Relaxed structures from a DFT study of P at the coincidence interface of Rh(111) with N-terminated TiN(111)

They can include metastable forms and reference structures, such as a clean host or a free molecule. Learned potentials proposed many of the starting structures, and made any amorphous part.

A slab (N52PRh96Ti39), relaxed in r2SCAN with the first 42 atoms held:
188
Lattice="10.7495 0 0 -5.3747 9.3093 0 0 0 32.72" pbc="T T F"
Ti 4.55 0.288 12.48
Ti 7.422 0.958 12.477
Ti -0.469 1.658 12.48
Ti 2.421 2.4 12.529
Ti 5.373 3.112 12.477
Ti 8.263 3.81 12.477
Ti 0.378 4.551 12.488
Ti 3.299 5.223 12.488
Ti 6.228 5.936 12.48
Ti -1.627 6.724 12.529
Ti 1.257 7.416 12.488
Ti 4.141 8.067 12.529
Ti -3.73 8.833 12.622
N 0.759 2.892 13.415
N 3.698 3.566 13.418
N -1.256 5.034 13.418
N 1.645 5.73 13.367
N 4.545 6.382 13.415
N -0.37 7.916 13.415
N 2.493 8.59 13.418
N 2.907 0.768 13.537
N 5.789 1.435 13.547
N 8.667 2.158 13.547
N 6.601 4.289 13.547
N -3.284 7.118 13.537
N 5.31 9.304 13.537
Rh 4.339 1.011 15.246
Rh 9.76 1.114 15.246
Rh 6.96 5.757 15.246
Rh 1.761 1.071 15.317
Rh 6.95 1.084 15.296
Rh 8.39 3.339 15.296
Rh 0.394 3.373 15.324
Rh 3.078 3.438 15.32
Rh 5.717 3.459 15.296
Rh -1.057 5.635 15.32
Rh 1.645 5.73 15.347
Rh 4.311 5.826 15.324
Rh -2.448 7.959 15.317
Rh 0.228 7.992 15.324
Rh 2.913 8.118 15.32
Rh 5.621 8.16 15.317
P 3.302 5.254 5.552
N 3.668 3.773 6.403
N 1.838 5.675 6.401
N 4.401 6.31 6.403
N 2.894 0.734 6.489
N 5.75 1.458 6.478
N 8.678 2.149 6.489
N 0.834 2.861 6.55
N 6.602 4.315 6.546
N -1.211 5.03 6.481
N -3.336 7.165 6.489
N -0.411 7.862 6.48
N 2.469 8.582 6.548
N 5.364 9.272 6.49
Ti 4.114 1.937 7.236
Ti 0.033 6.206 7.221
Ti 5.76 7.612 7.239
Ti 9.095 0.497 7.295
Ti 1.228 1.155 7.299
Ti 7.033 2.619 7.283
Ti -0.847 3.342 7.287
Ti -2.866 5.508 7.289
Ti -2.073 8.355 7.277
Ti 0.792 9.097 7.279
Ti 1.977 3.969 7.501
Ti 5.068 4.742 7.501
Ti 2.86 7.043 7.503
N 4.536 0.248 8.754
N 7.428 0.968 8.775
N -0.426 1.655 8.791
N 2.481 2.388 8.771
N 5.35 3.106 8.758
N 8.276 3.822 8.775
N 0.418 4.548 8.763
N 6.186 5.981 8.773
N -1.657 6.688 8.756
N 1.227 7.388 8.762
N 4.138 8.099 8.772
N -3.735 8.828 8.771
N 3.301 5.255 8.856
Ti 5.781 1.46 9.928
Ti 8.667 2.162 9.938
Ti -1.243 5.02 9.927
Ti -0.405 7.901 9.917
Ti 2.863 0.719 9.954
Ti 0.793 2.837 9.973
Ti 3.714 3.569 9.985
Ti 6.627 4.286 9.973
Ti 1.655 5.724 9.968
Ti 4.541 6.427 9.986
Ti -3.312 7.158 9.953
Ti 2.477 8.633 9.969
Ti 5.352 9.284 9.961
N -0.845 3.337 11.15
N 2.047 4.05 11.14
N -0.018 6.219 11.121
N 2.887 6.933 11.139
N 0.81 9.082 11.143
N 9.08 0.486 11.166
N 1.235 1.178 11.184
N 4.129 1.902 11.16
N 7.023 2.625 11.167
N 4.968 4.769 11.162
N -2.897 5.491 11.158
N 5.796 7.648 11.184
N -2.084 8.357 11.165
Rh 0.301 0.333 17.485
Rh 3.016 0.277 17.485
Rh 5.672 0.284 17.487
Rh 8.345 0.32 17.489
Rh -1.033 2.629 17.488
Rh 1.679 2.629 17.505
Rh 4.357 2.627 17.488
Rh 7.017 2.624 17.511
Rh -2.401 4.926 17.488
Rh 0.305 4.945 17.508
Rh 2.989 4.96 17.508
Rh 5.663 4.96 17.487
Rh -1.059 7.245 17.504
Rh -3.764 7.263 17.484
Rh 1.634 7.278 17.508
Rh 4.308 7.309 17.504
Rh 0.297 1.842 19.678
Rh 2.984 1.842 19.688
Rh 5.67 1.846 19.68
Rh 8.358 1.847 19.68
Rh -1.05 4.173 19.684
Rh 1.64 4.17 19.695
Rh 4.329 4.173 19.684
Rh 7.014 4.174 19.679
Rh -2.396 6.502 19.688
Rh 0.292 6.503 19.694
Rh 2.986 6.504 19.695
Rh 5.675 6.505 19.678
Rh -3.735 8.828 19.682
Rh -1.053 8.83 19.678
Rh 1.639 8.831 19.684
Rh 4.33 8.832 19.689
Rh 1.639 1.07 21.892
Rh 4.328 1.067 21.889
Rh 7.015 1.071 21.892
Rh 9.701 1.073 21.889
Rh 0.293 3.4 21.887
Rh 2.984 3.395 21.891
Rh 5.67 3.394 21.892
Rh 8.355 3.398 21.892
Rh -1.05 5.724 21.891
Rh 1.639 5.724 21.891
Rh 4.324 5.721 21.887
Rh 7.01 5.723 21.889
Rh -2.392 8.051 21.892
Rh 0.298 8.051 21.888
Rh 2.983 8.053 21.892
Rh 5.668 8.051 21.891
Rh 0.293 0.294 24.07
Rh 2.98 0.291 24.07
Rh 5.668 0.291 24.069
Rh 8.357 0.294 24.07
Rh -1.051 2.622 24.069
Rh 1.634 2.62 24.068
Rh 4.322 2.617 24.07
Rh 7.01 2.62 24.071
Rh -2.398 4.95 24.07
Rh 0.29 4.949 24.073
Rh 2.979 4.946 24.073
Rh 5.665 4.947 24.068
Rh -3.741 7.275 24.07
Rh -1.051 7.276 24.069
Rh 1.637 7.275 24.073
Rh 4.324 7.274 24.068
Rh 0.294 1.844 26.222
Rh 2.983 1.843 26.222
Rh 5.67 1.845 26.223
Rh 8.356 1.845 26.224
Rh -1.05 4.171 26.224
Rh 1.639 4.17 26.222
Rh 4.327 4.171 26.223
Rh 7.013 4.17 26.223
Rh -2.394 6.498 26.222
Rh 0.294 6.499 26.223
Rh 2.983 6.499 26.223
Rh 5.669 6.498 26.222
Rh -3.736 8.826 26.222
Rh -1.049 8.826 26.222
Rh 1.639 8.827 26.224
Rh 4.326 8.828 26.223
